Relaxed structures from a DFT study of Ti at the Σ27 (115)[1-10] symmetric tilt grain boundary in fcc Cu

They can include metastable forms and reference structures, such as a clean host or a free molecule. Learned potentials proposed many of the starting structures, and made any amorphous part.

A slab (Cu215Ti), relaxed in r2SCAN with the first 30 atoms held:
216
Lattice="7.5851 0 0 0 13.1378 0 0 0 37.52" pbc="T T F"
Cu 1.266 6.223 17.369
Cu 3.794 6.223 17.369
Cu 6.323 6.223 17.369
Cu 1.266 12.188 17.697
Cu 3.794 12.188 17.697
Cu 6.323 12.188 17.697
Cu 0.002 4.132 17.846
Cu 2.53 4.132 17.846
Cu 5.058 4.132 17.846
Cu 1.266 9.626 17.923
Cu 3.794 9.626 17.923
Cu 6.323 9.626 17.923
Cu 0.002 1.092 18.563
Cu 2.53 1.092 18.563
Cu 5.058 1.092 18.563
Cu 0.002 7.661 18.952
Cu 2.53 7.661 18.952
Cu 5.058 7.661 18.952
Cu 1.266 3.057 19.593
Cu 3.794 3.057 19.593
Cu 6.323 3.057 19.593
Cu 0.002 10.701 19.669
Cu 2.53 10.701 19.669
Cu 5.058 10.701 19.669
Cu 1.266 5.619 19.819
Cu 3.794 5.619 19.819
Cu 6.323 5.619 19.819
Cu 1.266 12.792 20.146
Cu 3.794 12.792 20.146
Cu 6.323 12.792 20.146
Cu 2.512 5.335 6.496
Cu 5.04 5.335 6.495
Cu 7.569 5.335 6.496
Cu 1.251 9.744 7.046
Cu 3.78 9.744 7.046
Cu 6.308 9.744 7.046
Cu 2.514 2.806 7.161
Cu 5.043 2.806 7.161
Cu 7.571 2.806 7.161
Cu 1.255 0.558 7.466
Cu 3.783 0.558 7.466
Cu 6.312 0.558 7.466
Cu 1.25 7.219 7.538
Cu 3.778 7.219 7.537
Cu 6.306 7.218 7.538
Cu 2.515 11.551 8.201
Cu 5.043 11.551 8.201
Cu 7.571 11.551 8.202
Cu 1.249 4.643 8.419
Cu 3.777 4.643 8.419
Cu 6.305 4.643 8.419
Cu 2.516 8.922 8.934
Cu 5.044 8.922 8.934
Cu 7.573 8.922 8.934
Cu 1.248 2.26 9.215
Cu 3.777 2.261 9.216
Cu 6.305 2.261 9.216
Cu 2.515 6.473 9.624
Cu 5.044 6.474 9.625
Cu 7.572 6.474 9.624
Cu 1.25 13.012 9.818
Cu 3.779 13.012 9.818
Cu 6.307 13.012 9.818
Cu 1.256 10.633 10.334
Cu 3.784 10.633 10.333
Cu 6.313 10.633 10.333
Cu 2.515 4 10.491
Cu 5.044 4 10.492
Cu 7.572 4 10.491
Cu 1.256 8.224 10.973
Cu 3.783 8.224 10.974
Cu 6.313 8.224 10.973
Cu 2.517 1.516 11.254
Cu 5.046 1.516 11.255
Cu 7.574 1.516 11.254
Cu 1.258 5.774 11.68
Cu 3.786 5.774 11.681
Cu 6.314 5.774 11.68
Cu 2.522 12.274 11.888
Cu 5.05 12.273 11.888
Cu 7.577 12.274 11.888
Cu 2.526 9.914 12.443
Cu 5.054 9.913 12.442
Cu 7.582 9.914 12.442
Cu 1.259 3.222 12.522
Cu 3.787 3.221 12.522
Cu 6.316 3.221 12.522
Cu 2.527 7.495 12.996
Cu 5.055 7.495 12.995
Cu 7.584 7.495 12.996
Cu 1.257 0.788 13.368
Cu 3.786 0.788 13.369
Cu 6.314 0.788 13.369
Cu 0 4.985 13.67
Cu 2.528 4.985 13.67
Cu 5.057 4.985 13.67
Cu 1.263 11.582 14.011
Cu 3.792 11.582 14.012
Cu 6.319 11.582 14.012
Cu 1.267 9.148 14.481
Cu 3.795 9.148 14.482
Cu 6.323 9.148 14.482
Cu 2.526 2.526 14.599
Cu 5.055 2.526 14.6
Cu 7.583 2.526 14.599
Cu 1.268 6.677 14.954
Cu 3.797 6.678 14.953
Cu 6.325 6.678 14.953
Cu 2.524 0.129 15.625
Cu 5.052 0.13 15.628
Cu 7.581 0.129 15.626
Cu 1.265 4.363 15.723
Cu 3.793 4.364 15.724
Cu 6.322 4.364 15.724
Cu 0.001 10.745 16.03
Cu 2.529 10.745 16.03
Cu 5.058 10.745 16.032
Cu 0.006 8.187 16.425
Cu 2.534 8.187 16.425
Cu 5.063 8.187 16.425
Cu 1.263 2.099 16.735
Cu 3.791 2.1 16.737
Cu 6.32 2.101 16.737
Cu 1.263 8.67 20.781
Cu 3.789 8.667 20.778
Cu 6.322 8.667 20.777
Cu 0.007 1.617 21.091
Cu 2.534 1.617 21.091
Cu 5.063 1.618 21.09
Cu 0.002 4.177 21.486
Cu 2.528 4.176 21.486
Cu 5.058 4.178 21.486
Cu 1.265 10.932 21.791
Cu 3.795 10.933 21.791
Cu 6.321 10.933 21.791
Cu 2.522 6.7 21.891
Cu 5.052 6.698 21.892
Cu 7.582 6.699 21.892
Cu 1.269 0.107 22.565
Cu 3.798 0.108 22.562
Cu 6.326 0.108 22.562
Cu 2.527 9.096 22.919
Cu 5.054 9.089 22.903
Cu 7.582 9.097 22.919
Cu 1.267 2.577 23.034
Cu 3.794 2.579 23.032
Cu 6.324 2.579 23.032
Cu 1.262 5.011 23.507
Cu 3.788 5.019 23.503
Cu 6.321 5.02 23.502
Cu -0.001 11.551 23.846
Cu 2.528 11.552 23.846
Cu 5.057 11.553 23.845
Cu 1.257 7.358 24.149
Cu 3.787 7.36 24.154
Cu 6.311 7.36 24.153
Cu 2.527 0.922 24.522
Cu 5.055 0.928 24.518
Cu 7.584 0.923 24.522
Cu 1.259 9.787 24.998
Cu 3.796 9.785 24.987
Cu 6.306 9.783 24.985
Cu 2.527 3.345 25.072
Cu 7.581 3.345 25.072
Cu 5.054 3.36 25.058
Cu 2.519 5.709 25.63
Cu 5.048 5.711 25.633
Cu 7.576 5.708 25.628
Cu 1.258 12.329 25.85
Cu 3.792 12.34 25.834
Cu 6.311 12.34 25.833
Cu 2.518 8.085 26.274
Cu 5.045 8.092 26.284
Cu 7.573 8.084 26.273
Cu 1.257 1.653 26.538
Cu 3.796 1.67 26.532
Cu 6.303 1.67 26.532
Cu 2.536 10.554 27.024
Cu 5.046 10.566 27.045
Cu 7.555 10.553 27.024
Cu 1.255 4.05 27.176
Cu 3.783 4.063 27.181
Cu 6.311 4.064 27.181
Cu 1.249 6.418 27.695
Cu 3.775 6.443 27.704
Cu 6.31 6.443 27.705
Cu 5.047 13.041 27.892
Cu 2.538 13.069 27.88
Cu 7.556 13.068 27.881
Cu 1.25 8.8 28.32
Cu 3.773 8.829 28.338
Cu 6.313 8.829 28.338
Cu 5.046 2.342 28.589
Cu 2.515 2.354 28.588
Cu 7.577 2.355 28.588
Cu 3.789 11.216 29.143
Cu 6.299 11.219 29.143
Ti 1.254 11.241 29.18
Cu 2.52 4.968 29.317
Cu 5.044 4.953 29.306
Cu 7.567 4.969 29.319
Cu 3.778 0.628 29.99
Cu 6.309 0.628 29.991
Cu 1.251 0.662 30.017
Cu 1.256 7.095 30.054
Cu 3.798 7.092 30.063
Cu 6.3 7.094 30.063
Cu 2.517 9.343 30.426
Cu 7.567 9.343 30.427
Cu 5.043 9.353 30.39
Cu 1.252 3.192 30.486
Cu 3.782 3.152 30.482
Cu 6.309 3.153 30.482
Cu 5.043 11.89 31.062
Cu 2.519 11.922 31.166
Cu 7.569 11.923 31.163

A slab (Cu215Ti), relaxed in r2SCAN with the first 30 atoms held:
216
Lattice="7.5851 0 0 0 13.1378 0 0 0 37.52" pbc="T T F"
Cu 1.266 6.223 17.369
Cu 3.794 6.223 17.369
Cu 6.323 6.223 17.369
Cu 1.266 12.188 17.697
Cu 3.794 12.188 17.697
Cu 6.323 12.188 17.697
Cu 0.002 4.132 17.846
Cu 2.53 4.132 17.846
Cu 5.058 4.132 17.846
Cu 1.266 9.626 17.923
Cu 3.794 9.626 17.923
Cu 6.323 9.626 17.923
Cu 0.002 1.092 18.563
Cu 2.53 1.092 18.563
Cu 5.058 1.092 18.563
Cu 0.002 7.661 18.952
Cu 2.53 7.661 18.952
Cu 5.058 7.661 18.952
Cu 1.266 3.057 19.593
Cu 3.794 3.057 19.593
Cu 6.323 3.057 19.593
Cu 0.002 10.701 19.669
Cu 2.53 10.701 19.669
Cu 5.058 10.701 19.669
Cu 1.266 5.619 19.819
Cu 3.794 5.619 19.819
Cu 6.323 5.619 19.819
Cu 1.266 12.792 20.146
Cu 3.794 12.792 20.146
Cu 6.323 12.792 20.146
Cu 2.512 5.335 6.495
Cu 5.04 5.334 6.495
Cu 7.569 5.335 6.495
Cu 1.251 9.743 7.047
Cu 3.78 9.743 7.046
Cu 6.308 9.743 7.047
Cu 2.514 2.806 7.161
Cu 5.043 2.805 7.161
Cu 7.571 2.806 7.161
Cu 1.255 0.558 7.466
Cu 3.783 0.558 7.466
Cu 6.312 0.558 7.466
Cu 1.249 7.218 7.538
Cu 3.778 7.218 7.537
Cu 6.306 7.218 7.538
Cu 2.515 11.55 8.202
Cu 5.043 11.55 8.202
Cu 7.571 11.55 8.202
Cu 1.249 4.642 8.419
Cu 3.777 4.642 8.419
Cu 6.305 4.643 8.419
Cu 2.517 8.921 8.934
Cu 5.044 8.921 8.934
Cu 7.573 8.921 8.935
Cu 1.248 2.261 9.215
Cu 3.777 2.26 9.215
Cu 6.305 2.26 9.215
Cu 2.515 6.473 9.624
Cu 5.043 6.473 9.624
Cu 7.572 6.473 9.625
Cu 1.25 13.012 9.818
Cu 3.779 13.012 9.818
Cu 6.307 13.012 9.818
Cu 1.256 10.632 10.333
Cu 3.784 10.632 10.334
Cu 6.312 10.632 10.333
Cu 2.515 4 10.491
Cu 5.044 3.999 10.491
Cu 7.572 4 10.491
Cu 1.256 8.223 10.974
Cu 3.784 8.223 10.974
Cu 6.312 8.223 10.974
Cu 2.517 1.516 11.254
Cu 5.046 1.516 11.254
Cu 7.574 1.516 11.255
Cu 1.258 5.774 11.68
Cu 3.786 5.774 11.681
Cu 6.314 5.774 11.68
Cu 2.521 12.274 11.887
Cu 5.05 12.274 11.887
Cu 7.578 12.274 11.887
Cu 2.526 9.914 12.443
Cu 5.054 9.914 12.443
Cu 7.583 9.913 12.441
Cu 1.259 3.221 12.522
Cu 3.787 3.221 12.522
Cu 6.316 3.221 12.522
Cu 2.527 7.495 12.996
Cu 5.055 7.495 12.996
Cu 7.584 7.495 12.995
Cu 1.257 0.788 13.369
Cu 3.785 0.788 13.368
Cu 6.314 0.788 13.369
Cu 0 4.985 13.669
Cu 2.528 4.985 13.671
Cu 5.057 4.984 13.671
Cu 1.262 11.582 14.011
Cu 3.791 11.582 14.012
Cu 6.32 11.582 14.011
Cu 1.266 9.148 14.481
Cu 3.795 9.148 14.482
Cu 6.324 9.148 14.481
Cu 2.526 2.526 14.599
Cu 5.054 2.526 14.599
Cu 7.583 2.526 14.6
Cu 1.269 6.677 14.953
Cu 3.797 6.678 14.954
Cu 6.325 6.677 14.953
Cu 2.523 0.129 15.626
Cu 5.052 0.129 15.627
Cu 7.58 0.129 15.625
Cu 1.264 4.363 15.723
Cu 3.793 4.364 15.724
Cu 6.321 4.363 15.724
Cu 0.001 10.745 16.03
Cu 2.529 10.745 16.029
Cu 5.058 10.745 16.029
Cu 0.006 8.186 16.425
Cu 2.534 8.188 16.424
Cu 5.063 8.187 16.425
Cu 1.263 2.1 16.736
Cu 3.791 2.1 16.736
Cu 6.319 2.099 16.737
Cu 1.262 8.674 20.776
Cu 3.791 8.671 20.778
Cu 6.32 8.674 20.776
Cu 0.006 1.617 21.091
Cu 2.534 1.616 21.09
Cu 5.063 1.616 21.089
Cu 0.001 4.176 21.483
Cu 2.53 4.173 21.484
Cu 5.058 4.175 21.483
Cu 1.263 10.938 21.795
Cu 3.792 10.933 21.784
Cu 6.323 10.938 21.795
Cu 2.522 6.702 21.883
Cu 5.053 6.703 21.882
Cu 7.581 6.699 21.885
Cu 1.267 0.113 22.568
Cu 3.796 0.111 22.566
Cu 6.326 0.113 22.568
Cu 2.526 9.1 22.915
Cu 5.051 9.1 22.914
Cu 7.581 9.098 22.912
Cu 1.265 2.577 23.034
Cu 3.795 2.575 23.032
Cu 6.324 2.577 23.034
Cu 1.264 5.012 23.497
Cu 3.791 5.019 23.49
Cu 6.318 5.012 23.497
Cu 2.532 11.554 23.841
Cu 5.053 11.554 23.839
Cu 7.584 11.559 23.855
Cu 1.255 7.359 24.137
Cu 3.783 7.358 24.141
Cu 6.311 7.359 24.137
Cu 2.526 0.926 24.529
Cu 5.055 0.926 24.528
Cu 7.583 0.924 24.537
Cu 1.258 9.792 24.992
Cu 3.787 9.796 24.993
Cu 6.315 9.792 24.991
Cu 2.532 3.346 25.063
Cu 5.048 3.348 25.063
Cu 7.583 3.338 25.071
Cu 2.52 5.705 25.615
Cu 5.05 5.706 25.614
Cu 7.577 5.697 25.61
Cu 3.787 12.34 25.84
Cu 1.261 12.345 25.851
Cu 6.31 12.344 25.852
Cu 7.575 8.074 26.248
Cu 2.519 8.088 26.253
Cu 5.046 8.088 26.254
Cu 3.788 1.646 26.557
Cu 1.266 1.664 26.562
Cu 6.307 1.663 26.563
Cu 7.571 10.542 27.035
Cu 2.516 10.562 27.029
Cu 5.044 10.562 27.03
Cu 1.259 4.07 27.17
Cu 3.785 4.058 27.168
Cu 6.312 4.069 27.17
Cu 1.252 6.438 27.679
Cu 3.78 6.438 27.68
Cu 6.308 6.438 27.679
Cu 2.535 13.025 27.929
Cu 5.028 13.023 27.93
Ti 7.575 13.046 28.054
Cu 1.252 8.789 28.302
Cu 3.778 8.812 28.305
Cu 6.304 8.788 28.303
Cu 2.515 2.365 28.599
Cu 5.05 2.364 28.598
Cu 7.576 2.433 28.628
Cu 1.289 11.103 29.125
Cu 6.268 11.104 29.126
Cu 3.778 11.169 29.121
Cu 2.522 4.977 29.287
Cu 5.039 4.977 29.288
Cu 7.573 5.019 29.306
Cu 3.78 0.664 30.005
Cu 3.784 7.087 30.045
Cu 1.296 0.781 30.112
Cu 6.264 0.78 30.113
Cu 1.263 7.1 30.057
Cu 6.306 7.102 30.058
Cu 2.528 9.313 30.387
Cu 5.031 9.312 30.388
Cu 7.571 9.319 30.369
Cu 3.781 3.175 30.491
Cu 1.259 3.27 30.505
Cu 6.304 3.269 30.504
Cu 7.572 11.995 30.909
Cu 2.522 11.92 31.018
Cu 5.035 11.919 31.02

A slab (Cu215Ti), relaxed in r2SCAN with the first 30 atoms held:
216
Lattice="7.5851 0 0 0 13.1378 0 0 0 37.52" pbc="T T F"
Cu 1.266 6.223 17.369
Cu 3.794 6.223 17.369
Cu 6.323 6.223 17.369
Cu 1.266 12.188 17.697
Cu 3.794 12.188 17.697
Cu 6.323 12.188 17.697
Cu 0.002 4.132 17.846
Cu 2.53 4.132 17.846
Cu 5.058 4.132 17.846
Cu 1.266 9.626 17.923
Cu 3.794 9.626 17.923
Cu 6.323 9.626 17.923
Cu 0.002 1.092 18.563
Cu 2.53 1.092 18.563
Cu 5.058 1.092 18.563
Cu 0.002 7.661 18.952
Cu 2.53 7.661 18.952
Cu 5.058 7.661 18.952
Cu 1.266 3.057 19.593
Cu 3.794 3.057 19.593
Cu 6.323 3.057 19.593
Cu 0.002 10.701 19.669
Cu 2.53 10.701 19.669
Cu 5.058 10.701 19.669
Cu 1.266 5.619 19.819
Cu 3.794 5.619 19.819
Cu 6.323 5.619 19.819
Cu 1.266 12.792 20.146
Cu 3.794 12.792 20.146
Cu 6.323 12.792 20.146
Cu 2.512 5.334 6.495
Cu 5.04 5.334 6.495
Cu 7.569 5.333 6.495
Cu 1.252 9.742 7.047
Cu 3.78 9.742 7.047
Cu 6.308 9.742 7.047
Cu 2.515 2.805 7.161
Cu 5.043 2.805 7.161
Cu 7.571 2.805 7.161
Cu 1.255 0.557 7.466
Cu 3.784 0.557 7.466
Cu 6.312 0.557 7.466
Cu 1.25 7.216 7.537
Cu 3.778 7.217 7.538
Cu 6.307 7.217 7.538
Cu 2.515 11.549 8.201
Cu 5.043 11.549 8.202
Cu 7.572 11.549 8.201
Cu 1.249 4.642 8.418
Cu 3.777 4.641 8.418
Cu 6.306 4.641 8.418
Cu 2.517 8.92 8.934
Cu 5.045 8.92 8.934
Cu 7.573 8.92 8.934
Cu 1.248 2.26 9.215
Cu 3.776 2.26 9.215
Cu 6.306 2.26 9.215
Cu 2.515 6.472 9.625
Cu 5.044 6.472 9.624
Cu 7.572 6.472 9.625
Cu 1.251 13.011 9.818
Cu 3.779 13.011 9.818
Cu 6.307 13.011 9.818
Cu 1.256 10.631 10.333
Cu 3.785 10.631 10.334
Cu 6.313 10.631 10.334
Cu 2.515 3.999 10.491
Cu 5.044 3.999 10.49
Cu 7.572 3.999 10.491
Cu 1.256 8.222 10.973
Cu 3.784 8.222 10.974
Cu 6.312 8.222 10.974
Cu 2.517 1.516 11.254
Cu 5.046 1.516 11.253
Cu 7.574 1.516 11.254
Cu 1.258 5.773 11.681
Cu 3.787 5.773 11.68
Cu 6.314 5.773 11.68
Cu 2.521 12.273 11.887
Cu 5.05 12.273 11.887
Cu 7.578 12.273 11.887
Cu 2.526 9.912 12.442
Cu 5.055 9.913 12.443
Cu 7.583 9.912 12.442
Cu 1.259 3.221 12.522
Cu 3.788 3.221 12.522
Cu 6.316 3.221 12.522
Cu 2.527 7.494 12.996
Cu 5.055 7.494 12.996
Cu 7.584 7.494 12.996
Cu 1.257 0.787 13.369
Cu 3.786 0.787 13.368
Cu 6.314 0.787 13.368
Cu 0 4.984 13.67
Cu 2.529 4.984 13.67
Cu 5.057 4.984 13.67
Cu 1.263 11.581 14.011
Cu 3.792 11.582 14.011
Cu 6.32 11.582 14.011
Cu 1.267 9.147 14.482
Cu 3.795 9.147 14.481
Cu 6.324 9.147 14.481
Cu 2.527 2.525 14.599
Cu 5.055 2.525 14.6
Cu 7.583 2.525 14.599
Cu 1.268 6.677 14.954
Cu 3.797 6.677 14.953
Cu 6.325 6.677 14.953
Cu 2.525 0.129 15.626
Cu 5.053 0.129 15.626
Cu 7.581 0.129 15.626
Cu 1.265 4.363 15.723
Cu 3.794 4.363 15.724
Cu 6.322 4.363 15.724
Cu 0.001 10.745 16.03
Cu 2.529 10.745 16.03
Cu 5.058 10.745 16.029
Cu 0.006 8.187 16.425
Cu 2.535 8.187 16.425
Cu 5.063 8.187 16.424
Cu 1.263 2.099 16.736
Cu 3.791 2.1 16.737
Cu 6.32 2.1 16.737
Cu 1.263 8.669 20.78
Cu 3.791 8.672 20.782
Cu 6.319 8.671 20.782
Cu 0.007 1.617 21.089
Cu 2.534 1.617 21.089
Cu 5.063 1.618 21.088
Cu 0.003 4.176 21.483
Cu 2.529 4.177 21.483
Cu 5.058 4.177 21.487
Cu 1.265 10.931 21.792
Cu 3.794 10.935 21.793
Cu 6.321 10.934 21.792
Cu 2.523 6.701 21.89
Cu 5.051 6.7 21.875
Cu 7.581 6.702 21.89
Cu 1.27 0.107 22.559
Cu 3.799 0.11 22.562
Cu 6.325 0.11 22.562
Cu 2.524 9.1 22.923
Cu 5.054 9.103 22.924
Cu 7.583 9.101 22.923
Cu 1.268 2.576 23.03
Cu 3.795 2.581 23.03
Cu 6.326 2.581 23.031
Cu 1.263 5.011 23.498
Cu 3.792 5.014 23.501
Cu 6.32 5.013 23.5
Cu 0 11.554 23.845
Cu 2.526 11.553 23.845
Cu 5.056 11.554 23.85
Cu 1.256 7.355 24.145
Cu 3.789 7.357 24.135
Cu 6.307 7.356 24.133
Cu 0.002 0.924 24.518
Cu 2.526 0.925 24.518
Cu 5.057 0.938 24.514
Cu 1.257 9.79 25.014
Cu 3.784 9.797 25.006
Cu 6.316 9.797 25.006
Cu -0.001 3.339 25.067
Cu 2.53 3.341 25.068
Cu 5.057 3.348 25.074
Cu 2.525 5.697 25.618
Cu 5.049 5.711 25.626
Cu 7.576 5.696 25.617
Cu 1.258 12.334 25.84
Cu 3.787 12.358 25.83
Cu 6.315 12.358 25.831
Cu 2.521 8.076 26.261
Cu 5.045 8.092 26.26
Cu 7.565 8.074 26.261
Cu 1.259 1.627 26.544
Cu 3.787 1.657 26.544
Cu 6.316 1.658 26.543
Cu 5.045 10.604 27.03
Cu 2.516 10.577 27.052
Cu 7.575 10.575 27.052
Cu 1.261 4.011 27.16
Cu 3.79 4.073 27.182
Cu 6.317 4.072 27.183
Cu 1.25 6.361 27.684
Cu 3.774 6.46 27.7
Cu 6.313 6.459 27.699
Cu 2.522 13.044 27.903
Cu 5.048 13.045 27.897
Cu 7.573 13.043 27.903
Cu 3.799 8.863 28.307
Cu 6.276 8.864 28.306
Ti 1.245 8.716 28.45
Cu 2.523 2.354 28.586
Cu 5.05 2.358 28.582
Cu 7.578 2.356 28.586
Cu 1.254 11.224 29.141
Cu 3.776 11.216 29.13
Cu 6.315 11.216 29.13
Cu 2.529 4.965 29.307
Cu 5.052 5.007 29.318
Cu 7.575 4.967 29.309
Cu 1.254 0.671 29.989
Cu 3.785 0.658 29.983
Cu 6.308 0.66 29.984
Cu 3.78 7.152 30.038
Cu 6.367 7.155 30.035
Cu 1.28 7.02 30.227
Cu 5.048 9.387 30.373
Cu 1.258 3.188 30.481
Cu 3.792 3.184 30.471
Cu 6.31 3.185 30.472
Cu 2.536 9.39 30.489
Cu 7.56 9.398 30.493
Cu 5.045 11.912 31.048
Cu 7.573 11.948 31.049
Cu 2.518 11.947 31.05
